Relaxed crystal structures

Li2MgCl4 (Cmmm), relaxed in r2SCAN:
{"group": "Cmmm", "cell": {"a": 7.278, "b": 10.344, "c": 3.63}, "sites": [["Mg", "2a", 0, 0, 0], ["Li", "4f", 0.25, 0.25, 0.5], ["Cl", "4h", 0.2362, 0, 0.5], ["Cl", "4i", 0, 0.2404, 0]]}
